Relaxed crystal structures

SrLa5Al5MoO18 (P4mm), relaxed in r2SCAN:
{"group": "P4mm", "cell": {"a": 3.825, "c": 23.02}, "sites": [["Mo", "1a", 0, 0, 0.001], ["O", "2c", 0.5, 0, 0.9963], ["Sr", "1b", 0.5, 0.5, 0.0959], ["O", "1a", 0, 0, 0.0884], ["Al", "1a", 0, 0, 0.1726], ["O", "2c", 0.5, 0, 0.1744], ["La", "1b", 0.5, 0.5, 0.2522], ["O", "1a", 0, 0, 0.2554], ["Al", "1a", 0, 0, 0.3362], ["O", "2c", 0.5, 0, 0.3381], ["La", "1b", 0.5, 0.5, 0.4158], ["O", "1a", 0, 0, 0.4191], ["Al", "1a", 0, 0, 0.4998], ["O", "2c", 0.5, 0, 0.5017], ["La", "1b", 0.5, 0.5, 0.5794], ["O", "1a", 0, 0, 0.5827], ["Al", "1a", 0, 0, 0.6634], ["O", "2c", 0.5, 0, 0.6653], ["La", "1b", 0.5, 0.5, 0.7431], ["O", "1a", 0, 0, 0.7462], ["Al", "1a", 0, 0, 0.8268], ["O", "2c", 0.5, 0, 0.829], ["La", "1b", 0.5, 0.5, 0.9076], ["O", "1a", 0, 0, 0.9092]]}
